Relaxed point defects in Mg3Sc4N6 (R-3m)

Each is one defect in a periodic cell, named by the atoms that it adds and removes. Nearby atoms may have rearranged, and its site needn't be the most stable one. Unless it was free, the lattice is the bulk crystal's, which may come from another functional.

One N vacancy (Mg24N47Sc32), relaxed in r2SCAN:
103
Lattice="-6.5715 -3.794 8.1412 0 7.5881 8.1412 0 0 -24.4235" pbc="T T T"
N -4.985 -2.863 -17.727
N -3.299 0.057 -17.727
N -1.684 2.809 -17.732
Mg -1.513 0.861 -16.949
Mg -4.812 -2.758 -15.598
Mg -3.304 -0.145 -15.598
Mg -1.499 2.921 -15.608
N -1.688 0.976 -14.82
N -3.291 -1.894 -14.629
Sc -4.993 -0.911 -13.488
Sc -3.261 1.897 -13.485
Sc -0.02 1.852 -13.48
Sc -1.689 4.769 -13.505
N -4.93 -2.845 -12.212
N -3.287 0.001 -12.212
N -1.64 2.841 -12.211
N -3.283 5.69 -12.206
Sc -3.301 -1.888 -10.971
Sc -6.56 -1.838 -10.887
Sc -4.974 0.91 -10.887
Sc -1.612 0.907 -10.931
Sc -3.276 3.849 -10.921
Sc -0.002 3.795 -10.922
Sc -1.685 6.604 -10.921
N -6.57 -3.792 -9.793
N -3.287 1.895 -9.793
N -4.887 -0.973 -9.59
N -1.691 -0.954 -9.626
N -6.561 1.951 -9.591
N -1.595 4.715 -9.605
Mg -3.277 0.144 -8.811
Mg -4.787 2.777 -8.807
Mg -1.769 2.762 -8.82
Mg -5.048 -0.88 -7.452
Mg -6.565 1.735 -7.467
Mg 0.001 1.747 -7.454
Mg -1.783 4.823 -7.475
N -3.255 -0.092 -6.681
N -4.975 2.87 -6.679
N -1.6 2.871 -6.692
N -0.001 5.641 -6.692
N -6.562 -0.006 -6.481
Sc -3.282 3.741 -5.369
Sc -0.005 3.797 -5.36
Sc -1.595 6.663 -5.369
Sc -3.373 -1.847 -5.274
Sc -4.9 0.988 -5.339
Sc -1.688 0.951 -5.349
Sc -6.559 3.772 -5.344
N -4.927 -0.95 -4.074
N -6.566 1.897 -4.07
N -3.284 1.892 -4.074
N -0.001 1.897 -4.068
N -1.64 4.741 -4.079
Sc -4.878 2.84 -2.79
Sc -1.674 2.815 -2.825
Sc -5.001 -2.882 -2.748
Sc -3.291 0.081 -2.748
N -3.287 -1.896 -1.661
N -0.005 3.797 -1.68
N -6.561 -1.849 -1.451
N -4.965 0.916 -1.451
N -1.602 0.914 -1.453
N -3.305 3.838 -1.485
Mg -1.556 4.692 -0.803
Mg -4.789 -1.029 -0.666
Mg -6.562 2.048 -0.679
Mg -0.025 2.079 -0.661
Mg -5.049 4.663 -0.669
Mg -4.799 1.023 0.687
Mg -1.772 1.003 0.683
Mg -3.263 3.603 0.656
Mg -1.466 6.715 0.656
N -4.969 -0.925 1.465
N -0.021 1.855 1.473
N -4.834 4.762 1.46
N -3.276 1.881 1.668
Sc -4.878 -2.799 2.793
Sc -3.3 -0.067 2.793
Sc -4.953 2.883 2.792
Sc -1.617 2.72 2.893
N -3.265 3.793 4.049
N -1.632 6.622 4.049
N -4.929 0.95 4.073
N -1.648 0.948 4.077
N -6.566 3.795 4.067
N -0.005 3.797 4.071
Sc -6.561 1.94 5.316
Sc -1.61 4.723 5.32
Sc -6.569 -3.773 5.394
Sc -4.892 -0.97 5.364
Sc -3.303 1.884 5.394
N -4.878 2.827 6.689
Mg -5.099 0.879 7.48
Mg -3.267 3.953 7.465
Mg -1.771 6.544 7.465
Mg -5.041 2.93 8.824
N -4.903 0.988 9.614
N -3.271 3.746 9.599
N -1.594 6.651 9.599
N -6.553 3.793 9.81
Sc -6.45 1.937 11.034
N -4.93 2.851 12.218
